Relaxed structures: NbCu2

Films of NbCu2 were cut with (10-10), (11-20) or (10-11) faces. Each has the bulk's composition, and bare surfaces. The in-plane lattice was held at the bulk's, and all atoms relaxed.

NbCu2 (P6/mmm), relaxed in r2SCAN+D3(BJ)-ATM:
{"group": "P6/mmm", "cell": {"a": 4.252, "c": 2.572}, "sites": [["Cu", "2d", "1/3", "2/3", 0.5], ["Nb", "1a", 0, 0, 0]]}

The (10-10) surface of NbCu2 (P6/mmm), 11.0 Å film, relaxed in r2SCAN:
9
Lattice="4.2639 0 0 0 2.5792 0 0 0 22.7698" pbc="T T F"
Cu 0 1.29 6.46
Nb 2.132 0 7.707
Cu 0 1.29 8.928
Cu 2.132 1.29 10.155
Nb 0 0 11.385
Cu 2.132 1.29 12.614
Cu 0 1.29 13.842
Nb 2.132 0 15.063
Cu 0 1.29 16.31

The (10-10) surface of NbCu2 (P6/mmm), 11.0 Å film, relaxed in PBEsol:
9
Lattice="4.2344 0 0 0 2.5713 0 0 0 22.7698" pbc="T T F"
Cu 0 1.286 6.491
Nb 2.117 0 7.729
Cu 0 1.286 8.944
Cu 2.117 1.286 10.162
Nb 0 0 11.385
Cu 2.117 1.286 12.607
Cu 0 1.286 13.826
Nb 2.117 0 15.041
Cu 0 1.286 16.279

The (10-10) surface of NbCu2 (P6/mmm), 11.0 Å film, relaxed in r2SCAN+D3(BJ)-ATM:
9
Lattice="4.252 0 0 0 2.5725 0 0 0 22.7698" pbc="T T F"
Cu 0 1.286 6.468
Nb 2.126 0 7.717
Cu 0 1.286 8.934
Cu 2.126 1.286 10.159
Nb 0 0 11.385
Cu 2.126 1.286 12.611
Cu 0 1.286 13.835
Nb 2.126 0 15.053
Cu 0 1.286 16.301

The (11-20) surface of NbCu2 (P6/mmm), 10.6 Å film, relaxed in r2SCAN:
15
Lattice="2.5792 0 0 0 7.3854 0 0 0 21.4609" pbc="T T F"
Cu 1.29 1.248 6.432
Cu 1.29 6.137 6.432
Nb 0 3.693 6.61
Nb 0 0 8.537
Cu 1.29 2.451 8.632
Cu 1.29 4.934 8.632
Cu 1.29 1.211 10.73
Nb 0 3.693 10.73
Cu 1.29 6.174 10.73
Cu 1.29 2.451 12.829
Cu 1.29 4.934 12.829
Nb 0 0 12.924
Nb 0 3.693 14.851
Cu 1.29 1.248 15.029
Cu 1.29 6.137 15.029

The (11-20) surface of NbCu2 (P6/mmm), 10.6 Å film, relaxed in PBEsol:
15
Lattice="2.5713 0 0 0 7.3341 0 0 0 21.4609" pbc="T T F"
Cu 1.286 1.242 6.462
Cu 1.286 6.092 6.462
Nb 0 3.667 6.641
Nb 0 0 8.559
Cu 1.286 2.435 8.644
Cu 1.286 4.899 8.644
Cu 1.286 1.204 10.73
Nb 0 3.667 10.73
Cu 1.286 6.13 10.73
Cu 1.286 2.435 12.817
Cu 1.286 4.899 12.817
Nb 0 0 12.902
Nb 0 3.667 14.82
Cu 1.286 1.242 14.999
Cu 1.286 6.092 14.999

The (11-20) surface of NbCu2 (P6/mmm), 10.6 Å film, relaxed in r2SCAN+D3(BJ)-ATM:
15
Lattice="2.5725 0 0 0 7.3648 0 0 0 21.4609" pbc="T T F"
Cu 1.286 1.244 6.442
Cu 1.286 6.121 6.442
Nb 0 3.682 6.617
Nb 0 0 8.546
Cu 1.286 2.445 8.637
Cu 1.286 4.92 8.637
Cu 1.286 1.208 10.73
Nb 0 3.682 10.73
Cu 1.286 6.157 10.73
Cu 1.286 2.445 12.824
Cu 1.286 4.92 12.824
Nb 0 0 12.915
Nb 0 3.682 14.844
Cu 1.286 1.244 15.019
Cu 1.286 6.121 15.019

The (10-11) surface of NbCu2 (P6/mmm), 10.5 Å film, relaxed in r2SCAN:
15
Lattice="4.9833 -0.0042 0 -1.821 3.8555 0 0 0 22.1307" pbc="T T F"
Cu 3.917 1.85 6.594
Nb 1.355 0.64 6.93
Cu 1.999 3.302 7.142
Cu 0.228 2.466 8.637
Nb 2.685 1.268 8.911
Cu 0.209 0.099 9.301
Cu 1.559 3.094 10.725
Nb 4.041 1.909 11.065
Cu 1.54 0.728 11.406
Cu 2.891 3.723 12.83
Nb 0.414 2.553 13.219
Cu 2.871 1.356 13.494
Cu 1.101 0.52 14.989
Nb 1.744 3.182 15.201
Cu -0.817 1.972 15.536

The (10-11) surface of NbCu2 (P6/mmm), 10.5 Å film, relaxed in PBEsol:
15
Lattice="4.9539 -0.0017 0 -1.8084 3.8288 0 0 0 22.1307" pbc="T T F"
Cu 3.881 1.833 6.609
Nb 1.334 0.63 6.946
Cu 1.977 3.275 7.158
Cu 0.221 2.446 8.646
Nb 2.666 1.259 8.925
Cu 0.204 0.096 9.309
Cu 1.55 3.073 10.725
Nb 4.019 1.898 11.065
Cu 1.534 0.724 11.406
Cu 2.88 3.701 12.821
Nb 0.418 2.539 13.206
Cu 2.863 1.352 13.485
Cu 1.106 0.522 14.972
Nb 1.749 3.167 15.184
Cu -0.797 1.965 15.521

The (10-11) surface of NbCu2 (P6/mmm), 10.5 Å film, relaxed in r2SCAN+D3(BJ)-ATM:
15
Lattice="4.9696 -0.004 0 -1.8159 3.8448 0 0 0 22.1307" pbc="T T F"
Cu 3.909 1.846 6.604
Nb 1.352 0.639 6.935
Cu 1.995 3.293 7.153
Cu 0.229 2.459 8.646
Nb 2.679 1.265 8.919
Cu 0.209 0.099 9.306
Cu 1.555 3.086 10.726
Nb 4.03 1.904 11.065
Cu 1.536 0.725 11.404
Cu 2.883 3.713 12.825
Nb 0.413 2.546 13.212
Cu 2.863 1.352 13.485
Cu 1.097 0.518 14.978
Nb 1.739 3.173 15.196
Cu -0.818 1.965 15.527
